Relaxed structures: F-43m ScAuSn(110) on F-43m ZnSe(110)

3 cells of ScAuSn(110) on 4 of ZnSe(110), with [1-1-2] along [1-10]; the film is strained by +1.1% and +1.1% in the plane and −0.7% along its normal. The learned potential PET-MAD placed the film on the substrate, for up to three pairs of terminations. DFT then relaxed up to 6 Å on each side of the interface, with the rest of the substrate held and the rest of the film rigid, and the same atoms of each slab alone.

The interface (30 Au, 30 Sc, 40 Se, 30 Sn and 40 Zn atoms), relaxed in r2SCAN+rVV10:
170
Lattice="7.9828 0 0 0 11.2894 0 0 0 56" pbc="T T F"
Se 3.988 4.357 7.522
Se 7.98 4.357 7.522
Se 3.988 10.001 7.522
Se 7.98 10.001 7.522
Zn 1.991 3.236 8.154
Zn 5.983 3.236 8.154
Zn 1.991 8.88 8.154
Zn 5.983 8.88 8.154
Zn 0.001 5.633 9.591
Zn 3.992 5.633 9.591
Zn 0.001 11.277 9.591
Zn 3.992 11.277 9.591
Se 1.995 1.408 9.692
Se 5.987 1.408 9.692
Se 1.995 7.052 9.692
Se 5.987 7.052 9.692
Se 0.001 4.252 11.647
Se 3.992 4.252 11.647
Se 0.001 9.897 11.647
Se 3.992 9.897 11.647
Zn 1.997 2.833 11.69
Zn 5.989 2.833 11.69
Zn 1.997 8.478 11.69
Zn 5.989 8.478 11.69
Zn 0 0 13.66
Zn 3.991 0 13.66
Se 1.996 1.411 13.66
Se 5.987 1.411 13.66
Zn 0 5.645 13.66
Zn 3.991 5.645 13.66
Se 1.996 7.056 13.66
Se 5.987 7.056 13.66
Zn 1.996 2.822 15.656
Zn 5.987 2.822 15.656
Se 0 4.234 15.656
Se 3.991 4.234 15.656
Zn 1.996 8.467 15.656
Zn 5.987 8.467 15.656
Se 0 9.878 15.656
Se 3.991 9.878 15.656
Zn 0 0 17.651
Zn 3.991 0 17.651
Se 1.996 1.411 17.651
Se 5.987 1.411 17.651
Zn 0 5.645 17.651
Zn 3.991 5.645 17.651
Se 1.996 7.056 17.651
Se 5.987 7.056 17.651
Zn 1.996 2.822 19.647
Zn 5.987 2.822 19.647
Se 0 4.234 19.647
Se 3.991 4.234 19.647
Zn 1.996 8.467 19.647
Zn 5.987 8.467 19.647
Se 0 9.878 19.647
Se 3.991 9.878 19.647
Se 5.998 1.314 21.605
Se 2.003 1.399 21.612
Zn 7.907 5.656 21.636
Zn 4.069 5.781 21.551
Se 1.97 7.012 21.619
Se 6.026 7.204 21.74
Zn 0.041 11.244 21.668
Zn 3.974 11.24 21.675
Zn 2.021 3.025 23.419
Se 4.133 4.242 23.414
Zn 6.008 2.683 23.608
Se 7.882 4.236 23.603
Zn 1.96 8.29 23.676
Se 3.905 9.769 23.664
Zn 6.043 8.614 23.824
Se 0.143 9.931 23.754
Se 5.912 1.038 25.487
Zn 0.472 0.281 25.611
Se 2.209 2.012 25.555
Se 1.95 6.688 25.616
Zn 3.615 11.226 25.562
Zn 3.877 4.785 25.71
Zn 7.835 5.28 25.852
Se 6.379 7.482 26.006
Sc 4.574 1.721 27.698
Sn 2.226 10.76 27.806
Au 7.393 0.679 27.935
Sn 7.35 3.554 27.879
Sc 2.046 5.226 27.899
Sc 7.494 9.059 27.911
Au 4.692 4.38 28.014
Au 2.126 8.047 28.027
Sn 4.687 7.092 28.105
Au 3.389 0.622 30.115
Sc 0.74 1.576 30.103
Sn 6.03 10.978 30.103
Sn 3.382 3.411 30.192
Au 0.751 4.351 30.189
Sc 6.115 5.313 30.215
Sn 0.732 7.142 30.186
Au 6.116 8.174 30.164
Sc 3.434 9.089 30.185
Au 7.404 0.609 32.413
Sc 4.749 1.554 32.413
Sn 7.394 3.424 32.413
Au 4.743 4.372 32.413
Sc 2.088 5.317 32.413
Sn 4.733 7.187 32.413
Au 2.082 8.135 32.413
Sc 7.41 9.08 32.413
Sn 2.072 10.95 32.413
Au 3.412 0.609 34.678
Sc 0.758 1.554 34.678
Sn 3.403 3.424 34.678
Au 0.751 4.372 34.678
Sc 6.08 5.317 34.678
Sn 0.742 7.187 34.678
Au 6.073 8.135 34.678
Sc 3.419 9.08 34.678
Sn 6.064 10.95 34.678
Au 7.404 0.609 36.943
Sc 4.749 1.554 36.943
Sn 7.394 3.424 36.943
Au 4.743 4.372 36.943
Sc 2.088 5.317 36.943
Sn 4.733 7.187 36.943
Au 2.082 8.135 36.943
Sc 7.41 9.08 36.943
Sn 2.072 10.95 36.943
Au 3.412 0.609 39.208
Sc 0.758 1.554 39.208
Sn 3.403 3.424 39.208
Au 0.751 4.372 39.208
Sc 6.08 5.317 39.208
Sn 0.742 7.187 39.208
Au 6.073 8.135 39.208
Sc 3.419 9.08 39.208
Sn 6.064 10.95 39.208
Au 7.404 0.609 41.473
Sc 4.749 1.554 41.473
Sn 7.394 3.424 41.474
Au 4.743 4.372 41.473
Sc 2.088 5.317 41.473
Sn 4.733 7.187 41.474
Au 2.082 8.135 41.473
Sc 7.41 9.08 41.473
Sn 2.072 10.95 41.474
Au 3.412 0.609 43.738
Sc 0.758 1.554 43.738
Sn 3.403 3.424 43.738
Au 0.751 4.372 43.738
Sc 6.08 5.317 43.738
Sn 0.742 7.187 43.738
Au 6.073 8.135 43.738
Sc 3.419 9.08 43.738
Sn 6.064 10.95 43.738
Au 7.374 0.586 45.991
Sc 4.758 1.56 46.015
Sn 7.373 3.41 46.005
Au 4.713 4.349 45.991
Sc 2.098 5.323 46.015
Sn 4.712 7.173 46.005
Au 2.052 8.112 45.991
Sc 7.42 9.086 46.015
Sn 2.051 10.936 46.005
Au 3.497 0.676 48.204
Sc 0.805 1.592 48.152
Au 0.836 4.439 48.204
Sc 6.127 5.355 48.152
Au 6.158 8.202 48.204
Sc 3.466 9.118 48.152
Sn 3.48 3.487 48.483
Sn 0.819 7.251 48.483
Sn 6.141 11.014 48.483

The strained slab of F-43m ScAuSn(110) alone (30 Au, 30 Sc and 30 Sn atoms), relaxed in r2SCAN+rVV10:
90
Lattice="7.9828 0 0 0 11.2894 0 0 0 34.56" pbc="T T F"
Sn 7.532 3.49 6.913
Sn 4.871 7.253 6.914
Sn 2.21 11.017 6.913
Au 7.513 0.653 7.231
Sc 4.838 1.587 7.2
Au 4.852 4.415 7.231
Sc 2.178 5.351 7.2
Au 2.191 8.179 7.231
Sc 7.499 9.114 7.2
Au 3.45 0.612 9.375
Sc 0.81 1.565 9.355
Sn 3.417 3.409 9.355
Au 0.789 4.375 9.375
Sc 6.132 5.328 9.355
Sn 0.756 7.172 9.355
Au 6.112 8.138 9.375
Sc 3.471 9.091 9.355
Sn 6.077 10.935 9.355
Au 7.433 0.606 11.615
Sc 4.778 1.551 11.616
Sn 7.423 3.421 11.616
Au 4.772 4.369 11.615
Sc 2.117 5.314 11.616
Sn 4.762 7.185 11.616
Au 2.111 8.132 11.615
Sc 7.439 9.078 11.616
Sn 2.102 10.948 11.616
Au 3.441 0.606 13.88
Sc 0.787 1.551 13.881
Sn 3.432 3.421 13.881
Au 0.78 4.369 13.88
Sc 6.109 5.314 13.881
Sn 0.771 7.185 13.881
Au 6.102 8.132 13.88
Sc 3.448 9.078 13.881
Sn 6.093 10.948 13.881
Au 7.433 0.606 16.145
Sc 4.778 1.551 16.146
Sn 7.423 3.421 16.146
Au 4.772 4.369 16.145
Sc 2.117 5.314 16.146
Sn 4.762 7.185 16.146
Au 2.111 8.132 16.145
Sc 7.439 9.078 16.146
Sn 2.102 10.948 16.146
Au 3.441 0.606 18.411
Sc 0.787 1.551 18.411
Sn 3.432 3.421 18.411
Au 0.78 4.369 18.411
Sc 6.109 5.314 18.411
Sn 0.771 7.185 18.411
Au 6.102 8.132 18.411
Sc 3.448 9.078 18.411
Sn 6.093 10.948 18.411
Au 7.433 0.606 20.676
Sc 4.778 1.551 20.676
Sn 7.423 3.421 20.676
Au 4.772 4.369 20.676
Sc 2.117 5.314 20.676
Sn 4.762 7.185 20.676
Au 2.111 8.132 20.676
Sc 7.439 9.078 20.676
Sn 2.102 10.948 20.676
Au 3.441 0.606 22.941
Sc 0.787 1.551 22.941
Sn 3.432 3.421 22.941
Au 0.78 4.369 22.941
Sc 6.109 5.314 22.941
Sn 0.771 7.185 22.941
Au 6.102 8.132 22.941
Sc 3.448 9.078 22.941
Sn 6.093 10.948 22.941
Au 7.403 0.583 25.194
Sc 4.787 1.557 25.218
Sn 7.402 3.407 25.208
Au 4.742 4.346 25.194
Sc 2.127 5.32 25.218
Sn 4.741 7.171 25.208
Au 2.081 8.109 25.194
Sc 7.449 9.083 25.218
Sn 2.08 10.934 25.208
Au 3.526 0.673 27.406
Sc 0.834 1.589 27.354
Au 0.865 4.436 27.406
Sc 6.156 5.352 27.354
Au 6.187 8.199 27.406
Sc 3.495 9.115 27.354
Sn 3.509 3.485 27.685
Sn 0.848 7.248 27.685
Sn 6.17 11.011 27.685
